Relaxed structures from a DFT study of CH2C adsorbed on Cu(111)

They can include metastable forms and reference structures, such as a clean host or a free molecule. Learned potentials proposed many of the starting structures, and made any amorphous part.

A slab (C2Cu64H2), relaxed in rev-vdW-DF2 with the first 32 atoms held:
68
Lattice="10.2041 0 0 -5.102 8.837 0 0 0 22.5" pbc="T T F"
Cu 1.276 0.736 6
Cu 3.826 0.736 6
Cu 6.378 0.736 6
Cu 8.929 0.736 6
Cu 0 2.946 6
Cu 2.551 2.946 6
Cu 5.102 2.946 6
Cu 7.653 2.946 6
Cu -1.276 5.155 6
Cu 1.275 5.155 6
Cu 3.826 5.155 6
Cu 6.378 5.155 6
Cu -2.551 7.364 6
Cu 0 7.364 6
Cu 2.551 7.364 6
Cu 5.102 7.364 6
Cu 0 0 8.083
Cu 2.551 0 8.083
Cu 5.102 0 8.083
Cu 7.653 0 8.083
Cu -1.276 2.209 8.083
Cu 1.275 2.209 8.083
Cu 3.826 2.209 8.083
Cu 6.378 2.209 8.083
Cu -2.551 4.418 8.083
Cu 0 4.418 8.083
Cu 2.551 4.418 8.083
Cu 5.102 4.418 8.083
Cu -3.827 6.628 8.083
Cu -1.276 6.628 8.083
Cu 1.276 6.628 8.083
Cu 3.826 6.628 8.083
Cu -0.03 1.49 10.137
Cu 2.514 1.49 10.139
Cu 5.072 1.486 10.149
Cu 7.626 1.488 10.146
Cu -1.302 3.698 10.146
Cu -2.578 5.911 10.149
Cu 2.521 5.909 10.143
Cu -3.86 8.124 10.139
Cu 1.24 3.719 10.168
Cu 3.792 3.7 10.151
Cu 6.348 3.699 10.155
Cu -0.023 5.917 10.16
Cu 5.069 5.913 10.151
Cu -1.288 8.108 10.181
Cu 1.242 8.108 10.16
Cu 3.777 8.113 10.168
Cu 1.229 0.763 12.212
Cu 3.768 0.781 12.205
Cu 6.347 0.783 12.188
Cu 8.898 0.77 12.206
Cu -0.044 2.955 12.206
Cu 2.513 2.962 12.203
Cu 5.067 2.963 12.216
Cu 7.615 2.967 12.212
Cu -1.332 5.158 12.188
Cu 3.82 5.159 12.201
Cu 6.345 5.177 12.216
Cu -2.619 7.393 12.205
Cu 5.069 7.389 12.203
Cu 1.228 5.136 12.279
Cu -0.106 7.425 12.317
Cu 2.545 7.415 12.278
C 1.271 6.632 13.511
C 0.695 6.966 14.689
H 0.016 6.285 15.216
H 0.946 7.896 15.213

A slab (C2Cu64H2), relaxed in rev-vdW-DF2 with the first 32 atoms held:
68
Lattice="10.2041 0 0 -5.102 8.837 0 0 0 22.5" pbc="T T F"
Cu 1.276 0.736 6
Cu 3.826 0.736 6
Cu 6.378 0.736 6
Cu 8.929 0.736 6
Cu 0 2.946 6
Cu 2.551 2.946 6
Cu 5.102 2.946 6
Cu 7.653 2.946 6
Cu -1.276 5.155 6
Cu 1.275 5.155 6
Cu 3.826 5.155 6
Cu 6.378 5.155 6
Cu -2.551 7.364 6
Cu 0 7.364 6
Cu 2.551 7.364 6
Cu 5.102 7.364 6
Cu 0 0 8.083
Cu 2.551 0 8.083
Cu 5.102 0 8.083
Cu 7.653 0 8.083
Cu -1.276 2.209 8.083
Cu 1.275 2.209 8.083
Cu 3.826 2.209 8.083
Cu 6.378 2.209 8.083
Cu -2.551 4.418 8.083
Cu 0 4.418 8.083
Cu 2.551 4.418 8.083
Cu 5.102 4.418 8.083
Cu -3.827 6.628 8.083
Cu -1.276 6.628 8.083
Cu 1.276 6.628 8.083
Cu 3.826 6.628 8.083
Cu -1.302 3.697 10.139
Cu 3.796 3.704 10.142
Cu 2.514 5.909 10.143
Cu 5.072 5.909 10.147
Cu -3.862 8.116 10.142
Cu 1.245 8.118 10.147
Cu 3.793 8.124 10.143
Cu -0.034 1.507 10.168
Cu 2.522 1.489 10.152
Cu 5.073 1.49 10.152
Cu 7.618 1.5 10.159
Cu 1.229 3.694 10.167
Cu 6.364 3.695 10.163
Cu -2.569 5.897 10.163
Cu -0.041 5.908 10.158
Cu -1.305 8.117 10.152
Cu 1.249 0.747 12.203
Cu 8.879 0.733 12.196
Cu 3.789 0.758 12.22
Cu 6.327 0.751 12.206
Cu 2.529 2.963 12.203
Cu 5.054 2.967 12.203
Cu 1.254 5.2 12.196
Cu 3.78 5.179 12.209
Cu 6.305 5.197 12.207
Cu -2.594 7.395 12.203
Cu -0.038 7.401 12.206
Cu 2.509 7.388 12.209
Cu 5.058 7.392 12.209
Cu -0.001 2.947 12.299
Cu 7.584 2.934 12.289
Cu -1.299 5.221 12.29
C -1.357 3.729 13.535
C -0.908 3.467 14.777
H -1.196 2.558 15.318
H -0.269 4.172 15.322
